Relaxed structures: amorphous SiO2/HfO2 with an oxide layer of 75% Mg and 25% U

Each slab has the added oxide between SiO2 below and HfO2 above. Learned potentials melted, quenched and relaxed it. DFT then relaxed only its middle, for up to 12 steps.

A slab (Hf24Mg6O108Si24U2), relaxed in r2SCAN:
164
Lattice="10.5 0 0 0 10.5 0 0 0 29" pbc="T T F"
O 8.869 8.301 5.482
O 10.175 5.834 5.603
O 0.759 0.532 5.739
O 6.502 7.397 5.729
O 6.655 10.052 5.732
O 0.396 3.266 5.785
O 6.299 2.237 5.868
O 8.28 4 5.883
O 0.887 8.255 6.044
Si 7.415 8.677 6.126
Si 10.03 7.358 6.17
Si 9.808 4.388 6.278
O 5.803 4.938 6.281
Si 6.811 3.659 6.475
Si 0.844 1.93 6.59
Si 6.358 0.833 6.713
Si 0.954 9.727 6.725
Si 6.037 6.415 6.924
O 2.39 1.992 7.153
O 4.859 0.7 7.429
O 2.43 9.941 7.393
O 7.738 0.859 7.612
O 4.779 7.23 7.566
O 9.678 7.114 7.733
O 10.159 9.803 7.747
O 10.222 1.77 7.79
O 7.6 8.695 7.769
Si 3.263 0.778 7.864
O 9.866 4.404 7.893
O 6.827 3.411 8.072
O 7.197 6.24 8.083
Si 9.21 0.554 8.259
Si 8.287 7.394 8.501
O 2.878 5.903 8.634
O 4.265 3.652 8.89
Si 3.914 7.117 8.909
O 1.566 3.846 9.05
Si 5.859 3.524 9.367
Si 0.048 4.304 9.386
O 3.29 0.846 9.458
Si 2.972 4.502 9.475
O 3.128 8.333 9.611
O 8.95 0.519 9.816
O 5.153 6.924 9.933
O 7.928 7.184 10.129
O 10.281 5.73 10.188
O 6.117 2.255 10.324
O 6.495 4.743 10.256
O 10.149 3.186 10.522
Si 6.491 6.319 10.522
Si 3.068 0.806 11.05
O 3.114 4.769 11.021
Si 2.719 8.36 11.186
Si 8.851 0.239 11.395
O 1.917 1.877 11.361
O 1.367 7.49 11.386
O 9.207 9.144 11.494
O 2.463 9.889 11.556
O 4.507 0.944 11.803
Si 6.017 1.591 11.8
Si 0.441 2.453 11.771
U 9.896 7.142 11.806
O 7.314 0.541 11.93
O 9.937 1.198 12.135
O 6.283 6.562 12.112
O 3.804 7.682 12.163
Mg 2.294 4.963 12.693
O 9.178 5.706 12.792
Si 4.883 6.779 12.932
O 0.816 3.468 12.976
O 6.157 2.51 13.114
O 4.234 5.391 13.518
O 10.36 8.139 13.556
Mg 5.53 4.022 14.207
O 7.923 7.894 14.219
O 1.571 5.775 14.316
O 5.287 7.569 14.287
O 8.698 2.67 14.396
Mg 8.638 4.692 14.461
Si 9.27 8.702 14.636
O 6.877 5.517 14.743
O 9.005 10.28 14.718
Mg 1.101 3.903 14.899
Si 6.705 7.114 14.972
U 7.524 1.424 15.062
Mg 3.277 5.919 15.326
O 6.299 0.211 15.544
O 6.268 3.048 15.73
O 2.924 3.9 15.713
O 9.985 4.578 15.839
Mg 0.744 6.58 15.909
O 9.893 8.114 16.03
O 2.589 7.519 16.367
O 6.605 7.64 16.469
O 8.213 2.399 17.343
O 1.027 2.6 17.509
O 4.663 4.947 17.541
O 1.122 10.292 17.545
O 4.53 2.296 17.603
O 1.227 5.192 17.568
O 8.084 10.292 17.567
Hf 6.303 3.505 17.699
Hf 2.89 3.559 17.669
Hf 9.828 3.838 17.732
O 7.936 4.914 17.691
Hf 2.652 8.856 17.811
Hf 9.846 9.182 17.812
O 4.569 9.752 17.773
Hf 6.505 8.96 17.943
O 0.738 7.902 18.461
O 8.464 7.923 18.557
Hf 4.525 0.922 19.123
Hf 1.077 1.167 19.122
Hf 8.141 1.155 19.145
O 3.096 7.362 19.124
O 6.096 7.36 19.123
O 6.379 2.15 19.235
Hf 4.602 6.038 19.22
Hf 1.302 6.198 19.239
Hf 7.898 6.166 19.209
O 2.813 2.141 19.328
O 9.812 2.336 19.354
O 9.857 5.204 19.49
O 2.872 4.821 19.62
O 2.776 10.15 19.627
O 6.391 10.17 19.647
O 9.844 10.251 19.603
O 6.291 4.831 19.674
O 1.079 0.821 21.294
O 4.583 0.816 21.294
O 8.087 0.82 21.298
O 1.083 6.071 21.306
O 4.585 6.066 21.303
O 8.09 6.069 21.302
O 1.086 3.544 21.502
O 4.582 3.54 21.492
O 8.088 3.543 21.497
O 1.087 8.791 21.494
O 4.588 8.789 21.488
O 8.091 8.791 21.492
Hf 2.835 4.658 21.79
Hf 6.335 4.657 21.783
Hf 9.837 4.66 21.791
Hf 2.837 9.906 21.774
Hf 6.339 9.907 21.777
Hf 9.838 9.91 21.78
Hf 1.084 2.068 22.884
Hf 4.583 2.069 22.88
Hf 8.085 2.071 22.884
Hf 1.087 7.325 22.889
Hf 4.588 7.323 22.884
Hf 8.09 7.323 22.885
O 2.833 0.775 23.245
O 6.334 0.776 23.25
O 9.835 0.778 23.255
O 2.837 3.217 23.317
O 6.332 3.217 23.307
O 9.834 3.22 23.317
O 2.837 6.03 23.261
O 6.34 6.027 23.255
O 9.836 6.03 23.264
O 2.84 8.472 23.308
O 6.338 8.469 23.306
O 9.838 8.474 23.312

A slab (Hf24Mg6O108Si24U2), relaxed in r2SCAN:
164
Lattice="10.5 0 0 0 10.5 0 0 0 28" pbc="T T F"
O 4.819 0.511 5.078
O 2.461 5.691 5.242
O 5.513 8.206 5.23
O 1.726 8.403 5.345
O 7.354 10.024 5.346
O 10.147 10.12 5.318
O 2.208 0.648 5.406
O 3.628 3.132 5.432
O 5.112 5.533 5.419
O 7.657 6.452 5.383
O 10.402 6.494 5.612
Si 5.764 9.775 5.674
Si 3.611 1.467 5.755
Si 3.704 4.766 5.845
Si 6.106 6.777 5.822
Si 1.202 9.896 5.825
Si 1.471 6.856 5.88
Si 8.765 9.824 6.163
Si 8.962 6.721 6.354
O 8.879 8.307 6.759
O 5.441 9.821 7.281
O 8.666 0.412 7.353
O 3.866 1.414 7.355
O 6.324 6.992 7.428
O 1.096 9.805 7.429
O 8.414 3.063 7.5
O 3.632 4.993 7.465
O 1.766 6.825 7.489
O 8.94 5.704 7.634
Si 7.987 1.631 8.149
Si 5.03 0.634 8.172
O 6.371 1.542 8.222
Si 3.048 6.274 8.31
Si 8.961 4.293 8.43
O 4.09 7.516 8.508
O 0.04 3.918 8.791
Si 5.67 7.382 8.84
Si 0.842 10.312 8.924
O 0.761 1.409 9.139
O 10.081 9.463 9.448
O 6.193 8.723 9.552
O 4.489 0.476 9.696
O 8.478 1.494 9.693
O 7.926 4.363 9.727
O 2.85 5.67 9.79
O 2.168 9.84 9.77
Si 0.809 2.899 9.863
O 6.084 6.239 9.897
O 2.45 3.137 10.003
O 5.015 3.989 10.283
Si 6.441 4.794 10.491
Si 3.17 0.282 10.556
Si 3.412 4.344 10.573
O 8.293 8.255 11.048
Si 9.704 9.051 10.97
Si 6.786 8.883 11.063
Si 8.206 0.95 11.208
O 0.085 3.081 11.251
O 6.905 10.486 11.262
O 0.399 8.138 11.512
O 9.457 0.002 11.722
Mg 8.984 3.981 11.705
O 2.89 0.743 11.981
O 7.03 4.725 11.984
O 7.92 2.22 12.129
O 3.229 4.63 12.135
O 5.83 8.218 12.139
Si 0.702 7.582 13.026
O 2.087 6.779 13.091
Si 3.174 5.63 13.436
O 10.062 6.498 13.369
O 5.199 3.122 13.532
O 4.563 6.46 13.557
Si 5.033 8.018 13.571
O 3.867 9.125 13.709
Mg 2.312 10.469 13.713
U 7.005 3.324 13.843
O 8.967 3.914 13.776
O 0.735 8.96 13.898
Mg 10.145 2.527 14.723
O 2.864 4.709 14.727
O 6.022 8.358 14.809
O 0.821 0.962 14.864
O 8.724 1.153 14.956
O 6.999 4.901 15.008
O 3.351 1.102 15.056
O 6.183 1.205 15.053
Mg 3.87 2.977 15.083
Hf 9.809 9.923 15.135
Hf 9.539 5.826 15.156
O 8.776 8.076 15.227
Mg 4.703 10.147 15.214
O 0.19 4.178 15.634
O 0.41 6.578 16.467
O 5.467 3.192 16.553
Hf 7.138 8.086 16.552
Hf 1.999 0.907 16.666
O 0.568 9.708 16.724
O 3.214 9.733 16.744
U 7.036 1.219 16.807
O 2.683 2.969 16.77
O 8.192 3.061 16.788
Hf 1.797 4.906 16.802
O 8.351 6.164 16.806
O 5.949 9.882 16.822
O 8.46 9.979 16.8
O 2.984 6.527 16.858
O 5.861 6.488 16.858
Hf 6.778 4.742 17.209
Mg 1.807 8.133 17.22
O 0.191 1.437 17.889
O 5.48 1.293 18.318
Hf 4.16 2.989 18.284
O 0.225 4.66 18.282
Hf 4.358 6.565 18.332
Hf 9.559 3.02 18.36
Hf 9.673 6.499 18.364
Hf 4.43 9.839 18.376
Hf 9.737 9.822 18.371
O 5.376 4.675 18.642
O 5.527 8.207 18.605
O 8.28 8.176 18.586
O 2.933 1.155 18.664
O 8.184 1.229 18.707
O 2.858 4.663 18.703
O 0.296 8.13 18.668
O 8.151 4.68 18.825
O 3.007 8.232 18.845
O 4.063 2.939 20.408
O 9.316 2.94 20.426
O 4.058 6.438 20.408
O 9.311 6.443 20.426
O 9.319 9.949 20.427
O 4.064 9.953 20.41
O 1.533 2.94 20.613
O 6.79 2.942 20.619
O 1.53 6.439 20.609
O 6.785 6.444 20.612
O 1.536 9.941 20.614
O 6.791 9.945 20.618
Hf 2.651 1.192 20.895
Hf 7.905 1.193 20.912
Hf 2.647 4.69 20.892
Hf 7.901 4.692 20.908
Hf 2.645 8.191 20.891
Hf 7.9 8.193 20.909
Hf 0.067 2.937 22.009
Hf 5.31 2.941 21.999
Hf 0.065 6.438 22.008
Hf 5.309 6.441 21.997
Hf 0.07 9.94 22.009
Hf 5.313 9.945 21.997
O 1.217 1.189 22.429
O 4.019 1.196 22.37
O 6.46 1.192 22.431
O 9.274 1.192 22.388
O 1.212 4.689 22.427
O 4.016 4.693 22.366
O 6.456 4.694 22.426
O 9.269 4.691 22.382
O 1.213 8.186 22.424
O 4.016 8.194 22.36
O 6.455 8.192 22.428
O 9.27 8.192 22.383

A slab (Hf24Mg6O108Si24U2), relaxed in r2SCAN:
164
Lattice="10.5 0 0 0 10.5 0 0 0 29" pbc="T T F"
O 3.032 5.545 5.476
O 1.016 7.548 5.51
O 3.666 2.724 5.553
O 10.329 9.98 5.701
O 8.821 7.913 5.777
O 4.324 0.111 5.937
O 6.169 8.656 5.901
O 1.853 0.997 6.084
O 6.963 6.157 6.141
O 3.54 8.05 6.138
O 9.912 2.078 6.197
Si 3.625 4.202 6.242
Si 2.386 6.914 6.158
Si 10.304 8.427 6.179
Si 3.38 1.358 6.404
Si 7.364 7.682 6.444
Si 0.332 0.782 6.519
Si 4.714 9.126 6.482
O 7.902 3.769 6.629
O 5.187 4.408 6.61
O 10.488 4.592 6.921
Si 6.7 4.818 6.987
Si 9.413 3.357 7.065
O 2.556 3.998 7.466
O 1.871 6.428 7.642
O 10.494 8.426 7.809
Si 1.29 4.928 7.877
O 3.558 1.579 8.011
O 7.48 7.823 8.044
O 0.295 0.471 8.123
O 4.841 9.188 8.083
O 9.469 2.91 8.625
O 6.757 5.049 8.598
Si 10.331 9.633 8.899
O 4.723 3.605 9.225
O 8.77 9.791 9.236
Si 4.272 2.045 9.358
O 0.813 4.619 9.403
O 5.498 0.977 9.509
Si 7.815 8.48 9.501
Si 5.184 9.874 9.483
Si 10.368 3.374 9.884
Si 5.951 4.464 9.866
O 6.454 9.146 10.138
O 0.724 9.369 10.222
O 0.787 2.127 10.296
O 3.879 9.562 10.377
O 3.3 1.775 10.619
O 8.434 7.615 10.657
O 7.008 3.679 10.772
O 5.198 5.514 10.831
O 9.578 3.723 11.269
Si 1.901 1.823 11.398
Si 1.082 9.42 11.782
Si 8.096 3.275 11.894
Si 3.947 9.058 11.904
O 4.657 7.65 12.053
O 1.391 0.478 12.202
O 7.931 1.783 12.334
Si 5.291 6.245 12.266
O 2.41 8.664 12.273
Mg 8.133 8.272 12.445
O 2.059 2.966 12.544
O 10.446 8.547 12.608
O 5.038 2.542 12.659
O 6.831 6.558 12.69
O 4.749 10.098 12.807
Mg 6.447 0.757 12.98
O 8.081 4.27 13.217
O 0.98 5.942 13.413
Mg 0.654 3.964 13.511
O 4.656 5.482 13.548
O 8.988 6.804 13.605
Si 0.054 7.236 13.607
Si 7.752 5.74 13.787
O 7.888 9.767 13.815
U 3.93 3.29 13.904
Mg 4.735 9.735 14.748
O 5.725 0.944 14.81
O 0.442 2.263 14.813
O 2.519 4.369 14.76
O 10.329 10.183 15.028
O 0.399 7.61 15.132
Si 8.704 10.238 15.136
O 5.442 3.619 15.206
O 7.086 5.765 15.216
O 10.123 4.575 15.306
O 5.545 8.086 15.359
O 2.936 9.564 15.397
O 8.441 1.36 15.543
Hf 1.602 0.439 15.559
O 3.087 1.962 15.576
Hf 1.411 5.901 15.716
Hf 5.188 6.201 15.746
O 3.106 6.874 16.021
Hf 6.48 2.065 16.146
U 9.955 2.898 16.389
O 8.452 9.278 16.504
Mg 10.229 8.448 16.775
O 8.009 3.59 16.96
Mg 6.367 8.799 17.078
O 1.132 1.651 17.236
O 1.393 4.311 17.201
O 4.238 4.725 17.168
O 1.287 9.617 17.261
O 6.725 0.41 17.356
Hf 3.008 8.46 17.429
Hf 3.104 2.962 17.451
O 0.612 6.791 17.507
O 5.008 2.245 17.551
O 4.56 9.644 17.567
O 5.61 6.916 17.672
O 9.341 1.884 18.298
Hf 5.063 0.655 18.837
O 2.948 6.831 18.786
Hf 8.14 0.248 18.878
Hf 1.313 0.326 18.948
O 3.057 1.513 18.891
Hf 1.255 5.506 18.912
Hf 4.662 5.642 18.871
Hf 8.042 3.5 18.998
O 9.941 4.386 19.331
O 9.963 9.838 19.33
O 6.904 1.844 19.363
O 2.919 4.288 19.36
O 6.383 4.514 19.377
O 2.705 9.486 19.378
O 6.53 9.602 19.423
O 1.198 0.372 21.041
O 4.705 0.374 21.036
O 8.208 0.369 21.045
O 1.194 5.62 21.041
O 4.704 5.619 21.037
O 8.2 5.619 21.041
O 1.199 3.095 21.23
O 4.702 3.098 21.23
O 8.199 3.091 21.23
O 1.203 8.348 21.232
O 4.707 8.35 21.221
O 8.209 8.344 21.232
Hf 2.949 4.216 21.523
Hf 6.453 4.216 21.524
Hf 9.948 4.214 21.523
Hf 2.956 9.467 21.519
Hf 6.459 9.467 21.519
Hf 9.956 9.467 21.53
Hf 1.201 1.631 22.622
Hf 4.703 1.632 22.619
Hf 8.201 1.63 22.625
Hf 1.2 6.881 22.621
Hf 4.702 6.884 22.614
Hf 8.202 6.879 22.623
O 2.957 0.343 22.986
O 6.453 0.344 22.988
O 9.956 0.342 23.002
O 2.95 2.784 23.05
O 2.95 5.595 22.987
O 6.453 5.594 22.993
O 9.95 5.59 22.993
O 2.956 8.034 23.044
O 6.451 8.035 23.044
O 6.45 2.785 23.054
O 9.949 2.783 23.05
O 9.953 8.032 23.057

A slab (Hf24Mg6O108Si24U2), relaxed in r2SCAN:
164
Lattice="10.5 0 0 0 10.5 0 0 0 29" pbc="T T F"
O 9.397 2.346 5.415
O 0.727 4.237 5.448
O 8.346 4.826 5.422
Si 9.644 3.925 5.817
O 1.41 1.772 5.885
O 10.32 10.194 5.906
O 6.551 6.678 6.028
O 3.377 3.662 6.092
Si 10.37 1.303 6.201
Si 1.814 3.294 6.295
O 2.364 9.515 6.41
Si 7.235 5.285 6.538
O 4.699 8.564 6.634
O 6.019 4.172 6.683
Si 0.819 9.331 6.86
O 4.219 6.012 6.953
Si 5.361 7.169 7.02
Si 4.443 4.417 7.076
O 0.429 7.787 7.189
O 9.6 4.135 7.404
Si 3.451 9.07 7.538
O 9.992 1.498 7.782
O 1.483 3.366 7.893
O 7.773 5.666 8.048
O 2.749 7.837 8.376
O 0.869 9.965 8.361
Si 0.24 4.218 8.522
Si 1.226 7.245 8.537
O 5.928 7.349 8.548
O 4.053 10.207 8.541
O 4.112 3.984 8.601
O 0.948 5.666 8.634
Si 10.428 0.563 9.036
Si 7.284 6.723 9.161
O 9.101 10.331 9.57
O 8.215 7.957 9.654
O 3.766 1.788 9.805
O 9.811 3.873 9.83
Si 4.508 0.398 9.881
O 6.098 0.675 9.999
Si 3.571 3.343 10.022
O 0.753 7.778 9.987
O 0.61 1.357 10.223
O 1.981 3.468 10.38
O 7.15 5.771 10.426
Si 8.702 9.169 10.59
O 8.012 2.149 11.069
O 3.977 9.996 11.098
Si 9.135 3.303 11.174
Si 6.957 0.922 11.35
Si 1.316 2.332 11.411
O 4.233 3.642 11.52
Si 0.694 7.908 11.604
O 7.65 9.93 11.624
O 9.798 8.806 11.739
Si 7.556 5.805 11.98
O 2.194 1.157 12.119
O 10.379 2.816 12.105
O 8.663 4.54 12.168
O 1.81 8.954 12.163
Si 2.844 10.177 12.237
O 0.656 6.571 12.423
O 6.057 1.183 12.637
O 6.2 5.187 12.579
O 7.969 7.154 12.643
O 1.976 3.606 12.877
Si 3.564 3.553 13.036
Mg 0.425 4.826 13.136
Mg 8.301 8.914 13.423
O 3.663 10.031 13.631
O 4.094 4.859 13.935
O 3.97 2.365 14.101
Si 5.692 5.243 14.065
O 9.291 0.081 14.304
Hf 5.192 0.642 14.358
Mg 8.518 3.523 14.668
O 5.605 6.713 14.725
O 1.507 0.489 14.789
O 6.679 9.735 14.767
O 6.693 4.34 14.945
O 9.934 5.106 14.877
O 10.251 2.529 15.042
Si 10.497 0.923 15.057
O 7.261 1.873 15.123
O 8.228 7.914 15.341
O 2.772 7.253 15.366
Mg 9.946 6.967 15.655
O 0.646 8.572 15.66
U 2.464 9.13 15.723
Mg 3.488 5.553 15.878
O 4.394 9.512 15.948
Hf 7.999 0.246 15.981
O 2.008 4.121 16.146
O 5.003 1.472 16.276
U 6.412 7.829 16.256
Hf 3.212 2.512 16.389
O 4.585 4.07 16.534
O 9.968 0.498 16.619
Hf 6.334 3.107 16.604
Hf 0.064 4.19 16.6
O 8.477 3.646 16.838
O 2.254 0.713 17.168
O 7.357 6.401 17.331
O 4.774 7.098 17.261
O 0.093 6.105 17.394
O 7.385 9.351 17.489
O 7.316 1.351 17.712
O 0.081 2.652 18.086
O 2.9 8.979 18.15
O 3.631 2.418 18.337
Hf 0.484 0.59 18.473
O 6.532 3.787 18.615
O 0.112 9.154 18.574
Hf 3.704 0.358 18.701
Hf 8.635 2.782 18.721
Hf 0.318 7.311 19.067
Hf 4.023 7.638 19.145
Hf 7.427 5.647 19.172
O 5.257 9.323 19.177
Hf 7.026 10.421 19.186
O 9.025 0.88 19.581
Mg 4.843 3.199 19.577
O 2.21 6.7 19.615
O 2.073 0.715 19.733
O 5.56 1.236 19.675
O 8.908 4.39 19.656
O 5.57 6.326 19.723
O 8.997 6.868 19.693
O 0.346 2.597 21.321
O 3.852 2.593 21.319
O 7.352 2.595 21.32
O 0.345 7.848 21.334
O 3.852 7.844 21.331
O 7.353 7.846 21.332
O 0.353 0.068 21.52
O 3.854 0.066 21.517
O 7.355 0.066 21.52
O 0.354 5.321 21.527
O 3.854 5.319 21.523
O 7.356 5.32 21.524
Hf 2.104 1.182 21.802
Hf 5.605 1.181 21.802
Hf 9.103 1.184 21.805
Hf 2.104 6.434 21.816
Hf 5.606 6.433 21.816
Hf 9.104 6.437 21.82
Hf 0.354 3.845 22.908
Hf 3.854 3.844 22.905
Hf 7.355 3.844 22.908
Hf 0.353 9.101 22.915
Hf 3.854 9.1 22.912
Hf 7.354 9.099 22.914
O 2.103 2.551 23.273
O 5.604 2.55 23.274
O 9.102 2.551 23.28
O 2.107 4.992 23.339
O 5.604 4.99 23.338
O 9.106 4.992 23.34
O 2.101 7.805 23.287
O 5.603 7.804 23.288
O 9.101 7.805 23.294
O 2.105 10.247 23.333
O 5.603 10.246 23.334
O 9.104 10.248 23.336

A slab (Hf24Mg6O108Si24U2), relaxed in r2SCAN:
164
Lattice="10.5 0 0 0 10.5 0 0 0 29" pbc="T T F"
O 9.19 0.723 5.375
O 6.332 1.3 5.354
O 3.861 0.31 5.518
O 1.359 10.039 5.601
O 3.289 8.157 5.781
O 3.444 5.372 5.934
Si 7.74 1.018 6.128
Si 10.483 0.13 6.246
Si 4.929 1.329 6.208
Si 2.856 9.693 6.163
O 4.402 2.863 6.288
Si 3.821 6.833 6.56
O 5.456 6.79 6.577
O 7.414 4.981 6.847
O 1.947 3.514 6.933
Si 3.469 4.04 6.883
O 8.003 7.577 6.943
O 7.447 10.14 6.91
O 0.426 1.409 7.116
O 7.867 2.301 7.115
O 9.841 3.925 7.081
O 9.927 9.384 7.119
Si 6.879 6.454 7.272
Si 0.567 2.962 7.507
Si 8.284 3.799 7.543
Si 8.409 9.022 7.548
O 5.157 0.792 7.742
O 3.045 9.826 7.794
O 3.082 6.84 8.039
O 3.98 4.497 8.388
O 5.314 8.679 8.562
Si 4.472 10.071 8.567
O 6.716 6.516 8.891
O 0.556 2.949 9.126
O 8.104 3.951 9.135
O 8.279 9.181 9.14
Si 3.418 5.795 9.235
Si 5.71 7.537 9.678
O 4.525 0.145 10.132
O 2.13 5.723 10.227
O 4.517 6.545 10.159
O 2.901 3.108 10.257
O 10.37 10.226 10.363
Si 1.378 2.86 10.519
Si 8.822 9.676 10.495
Mg 4.64 2.429 10.603
Si 7.627 3.851 10.672
O 6.073 3.681 10.808
O 6.129 8.336 11.028
O 7.669 0.101 11.081
O 1.589 8.161 11.11
O 8.377 2.56 11.395
O 1.433 1.492 11.548
O 0.462 3.777 11.498
O 8.464 5.024 11.475
Si 0.387 9.149 11.486
Si 1.716 6.547 11.558
O 9.29 8.536 11.605
O 0.201 6.228 12.026
Si 9.925 4.808 12.145
Si 7.848 1.304 12.199
O 4.001 2.279 12.528
U 5.401 9.748 12.455
Si 2.668 1.401 12.623
O 3.189 10.345 12.647
O 6.293 1.246 12.66
O 2.674 6.582 12.834
O 0.591 9.622 13.005
O 8.889 0.743 13.259
O 4.508 8.265 13.293
Mg 2.436 8.676 13.399
Mg 9.013 9.253 13.501
Mg 0.217 0.996 13.602
O 6.962 9.086 13.629
O 9.788 4.333 13.705
O 1.937 1.907 14.014
Mg 4.204 6.207 13.988
O 4.533 4.228 14.541
O 4.932 0.482 14.6
U 4.938 2.353 14.639
O 6.911 3.142 14.702
O 0.625 6.105 15.021
Si 9.957 4.996 15.173
O 1.845 8.458 15.217
O 9.192 8.478 15.248
O 0.243 0.646 15.579
O 5.583 7.02 15.601
Hf 7.303 8.39 15.675
O 8.505 5.384 15.768
O 3.169 6.259 15.895
Si 1.67 7.008 15.866
Hf 1.311 2.128 16.086
O 0.176 3.905 16.225
Mg 0.244 9.296 16.294
O 7.148 10.184 16.311
O 3.225 1.857 16.414
Hf 6.976 4.097 16.401
O 5.628 2.557 16.774
Si 4.582 6.488 16.77
O 5.273 5.104 17.33
O 0.999 7.29 17.29
O 8.245 3.397 17.74
O 7.496 8.026 17.681
O 4.821 10.015 17.733
O 0.877 2.182 18.111
O 4.19 7.243 18.136
Hf 4.277 1.645 18.156
O 0.596 9.732 18.192
Hf 6.988 10.048 18.257
Hf 10.376 4.165 18.408
O 9.365 5.883 18.779
O 8.604 0.557 18.924
O 6.098 1.199 19.035
O 3.614 3.29 19.064
O 1.342 5.278 19.095
Hf 4.165 8.989 19.222
O 2.932 0.411 19.309
Hf 0.744 7.219 19.276
Hf 0.951 0.618 19.365
Hf 7.784 2.299 19.398
Hf 7.913 7.071 19.398
Hf 4.783 4.875 19.45
O 6.325 6.028 19.66
O 6.128 8.803 19.838
O 9.613 3.165 19.943
O 6.139 3.525 19.928
O 9.574 8.244 19.939
O 2.385 8.29 19.911
O 0.836 1.879 21.525
O 4.332 1.88 21.526
O 7.835 1.879 21.526
O 0.837 7.13 21.529
O 4.333 7.129 21.53
O 7.832 7.131 21.53
O 0.833 4.401 21.718
O 4.334 4.401 21.722
O 7.834 4.401 21.72
O 0.834 9.651 21.72
O 4.337 9.653 21.719
O 7.833 9.651 21.723
Hf 2.583 3.283 22.01
Hf 6.084 3.284 22.011
Hf 9.584 3.283 22.01
Hf 2.585 8.534 22.013
Hf 6.083 8.532 22.016
Hf 9.584 8.533 22.014
Hf 0.835 0.618 23.106
Hf 4.335 0.618 23.108
Hf 7.835 0.617 23.109
Hf 0.835 5.867 23.108
Hf 4.333 5.867 23.111
Hf 7.834 5.867 23.109
O 2.583 1.907 23.483
O 6.085 1.901 23.478
O 9.584 1.903 23.479
O 2.581 4.716 23.537
O 6.085 4.712 23.54
O 9.584 4.714 23.538
O 2.584 7.158 23.486
O 6.081 7.152 23.485
O 9.584 7.154 23.483
O 2.585 9.967 23.536
O 6.083 9.961 23.544
O 9.585 9.963 23.541

A slab (Hf24Mg6O108Si24U2), relaxed in r2SCAN:
164
Lattice="10.5 0 0 0 10.5 0 0 0 29" pbc="T T F"
O 3.067 4.83 5.409
O 5.625 4.54 5.529
O 4.667 7.1 5.478
O 2.52 8.545 5.605
O 5.421 1.825 5.79
O 1.335 2.779 5.819
Si 4.436 5.567 5.923
O 0.04 7.7 5.939
O 4.965 9.688 5.922
O 0.708 10.421 5.862
O 9.241 5.176 6.05
Si 4.02 8.399 6.214
O 3.071 0.876 6.311
O 7.597 3.036 6.288
Si 1.106 8.886 6.322
Si 1.522 1.25 6.425
Si 5.995 3.208 6.394
Si 2.011 4.146 6.451
Si 4.64 0.647 6.556
Si 10.241 6.297 6.717
O 1.077 5.396 6.905
Si 8.636 4.002 7.019
O 4.352 5.691 7.544
O 9.753 3.099 7.76
O 2.792 3.655 7.805
O 3.855 8.33 7.843
O 5.402 3.393 7.919
O 1.316 8.785 7.949
O 1.115 1.322 7.97
O 5.012 0.699 8.14
O 9.558 6.74 8.137
O 7.817 4.798 8.175
Si 4.153 4.334 8.403
Si 10.461 2.067 8.778
Si 2.661 8.774 8.866
Si 8.626 5.834 9.105
O 2.934 10.254 9.425
Si 4.403 0.456 9.631
O 9.494 1.183 9.736
O 7.555 6.851 9.74
O 0.738 3.088 9.807
O 4.202 4.42 10.015
O 2.646 7.803 10.179
O 9.32 4.966 10.28
O 4.008 1.877 10.353
O 5.388 10.052 10.442
O 5.103 7.076 10.747
Si 10.473 3.991 10.876
Si 6.675 6.985 11.092
Si 4.276 3.231 11.162
Si 9.165 1.339 11.341
Si 3.685 7.474 11.392
O 7.604 1.293 11.663
O 9.53 2.935 11.738
O 0.951 4.907 11.705
Mg 7.535 3.907 11.882
Mg 6.571 10.033 11.877
O 5.68 3.162 11.983
O 7.143 8.218 12.037
O 7.046 5.734 12.052
O 10.066 0.274 12.175
O 3.14 3.594 12.297
O 3.109 6.245 12.265
O 3.906 8.633 12.534
Si 2.275 4.929 12.648
O 0.517 8.203 12.578
O 2.108 0 12.658
Si 0.654 9.805 12.901
O 4.738 0.63 12.973
Si 3.573 10.059 13.216
Mg 7.669 7.012 13.483
Hf 6.266 1.833 13.58
O 9.431 5.909 13.704
O 7.726 3.323 13.8
O 7.208 0.111 13.87
O 1.706 5.066 14.15
U 0.205 7.239 14.493
O 0.5 9.665 14.518
O 8.709 8.261 14.664
O 3.429 9.916 14.872
O 7.015 5.735 14.99
U 8.384 4.554 15.338
O 5.803 2.137 15.464
O 1.723 7.363 15.59
Hf 7.839 9.822 15.556
Mg 0.636 0.657 15.675
O 9.9 3.52 15.688
Mg 1.383 4.08 15.772
O 9.212 0.789 15.923
O 5.861 9.375 15.91
O 1.734 2.2 16.14
O 9.655 6.186 16.22
Si 4.329 9.649 16.181
O 7.647 3.225 17.238
O 3.64 8.574 17.199
O 4.223 0.424 17.341
Hf 5.865 2.074 17.413
O 1.491 5.17 17.39
O 8.108 8.681 17.378
O 4.072 3.049 17.528
O 7.37 0.639 17.67
O 4.438 6.04 17.747
O 0.635 0.517 17.764
Hf 9.198 1.619 17.778
O 7.275 6.027 17.807
Hf 2.364 6.912 17.799
O 0.555 7.969 17.79
Hf 2.506 1.757 17.888
Hf 9.217 7.134 18.011
Si 5.834 6.616 18.387
O 9.521 3.249 18.924
O 5.843 8.177 18.864
Hf 3.994 4.33 19.138
Hf 7.745 4.302 19.108
Hf 4.08 9.542 19.149
Hf 7.561 9.658 19.125
O 5.964 3.248 19.16
Mg 0.717 4.428 19.23
Hf 0.63 9.474 19.182
O 2.276 3.142 19.26
O 2.411 8.358 19.396
O 2.519 0.378 19.524
O 9.22 0.478 19.502
O 9.318 5.727 19.506
O 5.776 0.207 19.627
O 2.517 5.751 19.608
O 9.313 8.478 19.568
O 5.832 5.671 19.713
O 0.62 4.488 21.261
O 4.117 4.487 21.263
O 7.617 4.487 21.261
O 0.619 9.739 21.26
O 4.117 9.737 21.261
O 7.619 9.738 21.258
O 0.62 1.765 21.454
O 4.12 1.764 21.455
O 7.618 1.764 21.454
O 0.62 7.015 21.455
O 4.119 7.013 21.458
O 7.62 7.014 21.454
Hf 2.369 0.652 21.745
Hf 5.868 0.651 21.744
Hf 9.369 0.652 21.743
Hf 2.368 5.901 21.747
Hf 5.869 5.9 21.746
Hf 9.37 5.901 21.745
Hf 0.62 3.236 22.844
Hf 4.119 3.236 22.845
Hf 7.619 3.236 22.845
Hf 0.619 8.488 22.845
Hf 4.12 8.487 22.845
Hf 7.62 8.487 22.842
O 2.366 4.531 23.221
O 5.869 4.532 23.22
O 9.369 4.53 23.218
O 2.367 9.782 23.218
O 5.87 9.782 23.217
O 9.367 9.781 23.215
O 2.37 2.089 23.269
O 5.869 2.091 23.269
O 9.368 2.089 23.268
O 2.369 7.34 23.27
O 5.871 7.342 23.268
O 9.369 7.34 23.269
